Relaxed structures: F-43m InP(100) on I-4 ZnIn2Se4(100)

4 cells of InP(100) on 1 of ZnIn2Se4(100), with [010] along [010]; the film is strained by −1.9% and −3.1% in the plane and +2.9% along its normal. The learned potential PET-MAD placed the film on the substrate, for up to three pairs of terminations. DFT then relaxed up to 6 Å on each side of the interface, with the rest of the substrate held and the rest of the film rigid, and the same atoms of each slab alone.

The interface (48 In, 32 P, 32 Se and 8 Zn atoms), relaxed in r2SCAN+rVV10:
120
Lattice="5.7044 0 0 0 11.5475 0 0 0 61.44" pbc="T T F"
Se 4.326 10.201 6.706
Se 1.536 7.035 6.755
In 0.022 8.534 8.071
Zn 2.514 6.176 8.664
In 3.219 11.057 8.755
Se 1.354 4.264 9.63
Se 4.468 1.53 9.752
Se 4.177 7.357 9.903
Se 1.326 9.952 10.001
Zn 0.011 0.024 11.288
In 2.836 2.9 11.271
In 5.69 5.774 11.274
Se 4.202 10.03 12.501
Se 1.624 7.292 12.623
Se 1.229 1.518 12.775
Se 4.354 4.256 12.896
In 2.852 0 14.125
Zn 2.852 5.774 14.125
In 0 8.661 14.125
Se 1.35 4.256 15.354
Se 4.476 1.518 15.475
Se 4.081 7.292 15.627
Se 1.502 10.03 15.748
Zn 0 0 16.977
In 2.852 2.887 16.977
In 0 5.774 16.977
Se 4.202 10.03 18.206
Se 1.624 7.292 18.327
Se 1.229 1.518 18.479
Se 4.354 4.256 18.601
In 2.852 0 19.829
Zn 2.852 5.774 19.829
In 0 8.661 19.829
Se 1.35 4.256 21.058
Se 4.476 1.518 21.179
Se 4.081 7.292 21.331
Se 1.502 10.03 21.453
Zn 0 0 22.681
In 2.852 2.887 22.681
In 0 5.774 22.681
Se 4.202 10.03 23.91
Se 1.624 7.292 24.032
Se 1.237 1.516 24.193
Se 4.355 4.256 24.31
Zn 2.878 5.787 25.548
In 0.011 8.683 25.544
In 2.86 11.545 25.556
Se 1.333 4.342 26.833
Se 4.464 1.534 26.936
Se 4.096 7.314 27.053
Se 1.466 10.08 27.194
In 2.757 2.836 28.389
Zn 5.669 0.042 28.512
In 0.201 6.051 28.458
P 1.659 7.553 29.792
Se 4.2 10.096 29.782
P 1.337 1.405 29.881
Se 4.274 4.426 29.937
In 2.849 0.047 31.411
In 0.046 8.69 31.363
In 0.079 2.857 31.502
In 2.672 6.022 31.471
P 4.279 7.316 32.939
P 1.406 10.173 32.937
P 4.245 1.501 32.956
P 1.417 4.412 32.962
In 5.702 0.065 34.462
In 2.848 2.967 34.475
In 5.672 5.865 34.465
In 2.841 8.749 34.457
P 1.414 1.523 35.978
P 4.266 4.41 35.978
P 1.414 7.297 35.978
P 4.266 10.184 35.978
In 2.84 0.08 37.492
In 5.693 2.967 37.492
In 2.84 5.854 37.492
In 5.693 8.741 37.492
P 4.266 1.523 39.006
P 1.414 4.41 39.006
P 4.266 7.297 39.006
P 1.414 10.184 39.006
In 5.693 0.08 40.521
In 2.84 2.967 40.521
In 5.693 5.854 40.521
In 2.84 8.741 40.521
P 1.414 1.523 42.035
P 4.266 4.41 42.035
P 1.414 7.297 42.035
P 4.266 10.184 42.035
In 2.84 0.08 43.549
In 5.693 2.967 43.549
In 2.84 5.854 43.549
In 5.693 8.741 43.549
P 4.266 1.523 45.063
P 1.414 4.41 45.063
P 4.266 7.297 45.063
P 1.414 10.184 45.063
In 5.693 0.08 46.578
In 2.84 2.967 46.578
In 5.693 5.854 46.578
In 2.84 8.741 46.578
P 1.414 1.523 48.092
P 4.266 4.41 48.092
P 1.414 7.297 48.092
P 4.266 10.184 48.092
In 2.83 0.096 49.611
In 0.002 2.953 49.606
In 2.83 5.87 49.611
In 0.002 8.727 49.606
P 4.268 1.528 51.148
P 1.418 4.406 51.136
P 4.268 7.302 51.148
P 1.418 10.18 51.136
In 3.158 3.284 52.613
In 5.389 5.54 52.599
In 3.158 9.058 52.613
In 5.389 11.314 52.599
P 4.246 4.452 54.447
P 4.246 10.226 54.447

The strained slab of F-43m InP(100) alone (32 In and 32 P atoms), relaxed in r2SCAN+rVV10:
64
Lattice="5.7044 0 0 0 11.5475 0 0 0 38.4" pbc="T T F"
P 1.267 1.456 6.786
P 1.246 7.203 6.788
In 2.473 0.417 8.619
In 0.244 2.672 8.621
In 2.476 6.187 8.618
In 0.247 8.442 8.621
P 4.201 1.543 10.106
P 1.363 4.419 10.093
P 4.201 7.319 10.106
P 1.363 10.193 10.091
In 5.613 0.07 11.623
In 2.775 2.979 11.635
In 5.613 5.844 11.623
In 2.775 8.754 11.635
P 1.345 1.523 13.141
P 4.197 4.41 13.141
P 1.345 7.297 13.141
P 4.197 10.184 13.141
In 2.771 0.079 14.655
In 5.623 2.966 14.655
In 2.771 5.853 14.655
In 5.623 8.74 14.655
P 4.197 1.523 16.169
P 1.345 4.41 16.169
P 4.197 7.297 16.169
P 1.345 10.184 16.169
In 5.623 0.079 17.684
In 2.771 2.966 17.684
In 5.623 5.853 17.684
In 2.771 8.74 17.684
P 1.345 1.523 19.198
P 4.197 4.41 19.198
P 1.345 7.297 19.198
P 4.197 10.184 19.198
In 2.771 0.079 20.712
In 5.623 2.966 20.712
In 2.771 5.853 20.712
In 5.623 8.74 20.712
P 4.197 1.523 22.227
P 1.345 4.41 22.227
P 4.197 7.297 22.227
P 1.345 10.184 22.227
In 5.623 0.079 23.741
In 2.771 2.966 23.741
In 5.623 5.853 23.741
In 2.771 8.74 23.741
P 1.345 1.523 25.255
P 4.197 4.41 25.255
P 1.345 7.297 25.255
P 4.197 10.184 25.255
In 2.761 0.096 26.774
In 5.637 2.953 26.769
In 2.761 5.869 26.774
In 5.637 8.726 26.769
P 4.199 1.528 28.311
P 1.348 4.406 28.299
P 4.199 7.301 28.311
P 1.348 10.18 28.299
In 3.088 3.284 29.776
In 5.32 5.54 29.762
In 3.088 9.057 29.776
In 5.32 11.313 29.762
P 4.177 4.452 31.61
P 4.177 10.226 31.61

The interface (48 In, 32 P, 32 Se and 8 Zn atoms), relaxed in r2SCAN+rVV10:
120
Lattice="5.7044 0 0 0 11.5475 0 0 0 60.48" pbc="T T F"
Se 1.536 7.035 6.815
Se 4.326 10.201 6.767
In 0.022 8.534 8.131
Zn 2.514 6.176 8.725
In 3.219 11.057 8.815
Se 1.354 4.264 9.69
Se 4.468 1.53 9.812
Se 4.177 7.357 9.963
Se 1.326 9.952 10.061
Zn 0.011 0.024 11.348
In 2.836 2.9 11.331
In 5.69 5.774 11.335
Se 4.202 10.03 12.562
Se 1.624 7.292 12.683
Se 1.229 1.518 12.835
Se 4.354 4.256 12.957
In 2.852 0 14.185
Zn 2.852 5.774 14.185
In 0 8.661 14.185
Se 1.35 4.256 15.414
Se 4.476 1.518 15.535
Se 4.081 7.292 15.687
Se 1.502 10.03 15.809
Zn 0 0 17.037
In 2.852 2.887 17.037
In 0 5.774 17.037
Se 4.202 10.03 18.266
Se 1.624 7.292 18.387
Se 1.229 1.518 18.54
Se 4.354 4.256 18.661
In 2.852 0 19.89
Zn 2.852 5.774 19.89
In 0 8.661 19.89
Se 1.35 4.256 21.118
Se 4.476 1.518 21.24
Se 4.081 7.292 21.392
Se 1.502 10.03 21.513
Zn 0 0 22.742
In 2.852 2.887 22.742
In 0 5.774 22.742
Se 4.202 10.03 23.971
Se 1.624 7.292 24.092
Se 1.19 1.523 24.231
Se 4.338 4.285 24.358
In 2.768 11.48 25.527
In 5.657 8.598 25.596
Zn 2.868 5.798 25.662
Se 4.301 1.585 26.765
Se 1.273 4.349 26.781
Se 4.143 7.285 27.209
Se 1.464 9.999 27.257
Zn 0.21 0.343 27.962
In 2.802 2.999 28.385
In 0.301 5.994 28.66
Se 0.959 1.718 29.72
Se 4.234 4.415 29.979
In 2.26 6.106 30.729
In 2.133 0.148 31.501
P 0.571 9.896 32.141
P 3.962 1.639 32.19
P 3.812 7.529 32.152
P 0.972 4.527 32.28
In 5.139 0.01 33.748
In 2.363 2.929 33.706
In 5.089 5.921 33.656
In 2.225 8.743 33.7
P 0.867 1.523 35.239
P 3.728 4.442 35.24
P 0.841 7.288 35.261
P 3.664 10.162 35.264
In 2.276 0.08 36.757
In 5.128 2.966 36.757
In 2.276 5.853 36.757
In 5.128 8.74 36.757
P 3.702 1.523 38.271
P 0.85 4.41 38.271
P 3.702 7.297 38.271
P 0.85 10.184 38.271
In 5.128 0.08 39.786
In 2.276 2.966 39.786
In 5.128 5.853 39.786
In 2.276 8.74 39.786
P 0.85 1.523 41.3
P 3.702 4.41 41.3
P 0.85 7.297 41.3
P 3.702 10.184 41.3
In 2.276 0.08 42.814
In 5.128 2.966 42.814
In 2.276 5.853 42.814
In 5.128 8.74 42.814
P 3.702 1.523 44.328
P 0.85 4.41 44.328
P 3.702 7.297 44.328
P 0.85 10.184 44.328
In 5.128 0.08 45.843
In 2.276 2.966 45.843
In 5.128 5.853 45.843
In 2.276 8.74 45.843
P 0.85 1.523 47.357
P 3.702 4.41 47.357
P 0.85 7.297 47.357
P 3.702 10.184 47.357
In 2.276 0.08 48.871
In 5.128 2.966 48.871
In 2.276 5.853 48.871
In 5.128 8.74 48.871
P 3.711 1.528 50.376
P 0.84 4.406 50.376
P 3.711 7.302 50.376
P 0.84 10.18 50.376
In 5.13 0.079 51.912
In 2.276 2.969 51.899
In 5.13 5.853 51.912
In 2.276 8.743 51.899
P 1.103 1.28 53.497
P 3.454 4.652 53.497
P 1.103 7.054 53.497
P 3.454 10.426 53.497
In 5.121 2.958 53.753
In 5.121 8.731 53.753

The strained slab of F-43m InP(100) alone (32 In and 32 P atoms), relaxed in r2SCAN+rVV10:
64
Lattice="5.7044 0 0 0 11.5475 0 0 0 35.84" pbc="T T F"
In 2.31 0.072 6.943
In 2.31 5.846 6.943
P 3.979 1.751 7.231
P 0.639 4.167 7.231
P 3.98 7.525 7.232
P 0.639 9.941 7.231
In 5.16 0.072 8.837
In 2.308 2.959 8.825
In 5.161 5.845 8.838
In 2.307 8.733 8.824
P 0.89 1.511 10.356
P 3.728 4.404 10.355
P 0.89 7.285 10.356
P 3.728 10.177 10.355
In 2.309 0.07 11.865
In 5.161 2.957 11.865
In 2.309 5.844 11.865
In 5.161 8.731 11.865
P 3.735 1.513 13.38
P 0.882 4.4 13.38
P 3.735 7.287 13.38
P 0.882 10.174 13.38
In 5.161 0.07 14.894
In 2.309 2.957 14.894
In 5.161 5.844 14.894
In 2.309 8.731 14.894
P 0.882 1.513 16.408
P 3.735 4.4 16.408
P 0.882 7.287 16.408
P 3.735 10.174 16.408
In 2.309 0.07 17.922
In 5.161 2.957 17.922
In 2.309 5.844 17.922
In 5.161 8.731 17.922
P 3.735 1.513 19.437
P 0.882 4.4 19.437
P 3.735 7.287 19.437
P 0.882 10.174 19.437
In 5.161 0.07 20.951
In 2.309 2.957 20.951
In 5.161 5.844 20.951
In 2.309 8.731 20.951
P 0.882 1.513 22.465
P 3.735 4.4 22.465
P 0.882 7.287 22.465
P 3.735 10.174 22.465
In 2.309 0.07 23.98
In 5.161 2.957 23.98
In 2.309 5.844 23.98
In 5.161 8.731 23.98
P 3.743 1.519 25.485
P 0.872 4.396 25.484
P 3.743 7.292 25.485
P 0.872 10.17 25.484
In 5.162 0.07 27.02
In 2.308 2.959 27.008
In 5.162 5.843 27.02
In 2.308 8.733 27.008
P 1.136 1.27 28.606
P 3.487 4.643 28.605
P 1.136 7.044 28.606
P 3.487 10.416 28.605
In 5.154 2.948 28.861
In 5.154 8.722 28.861
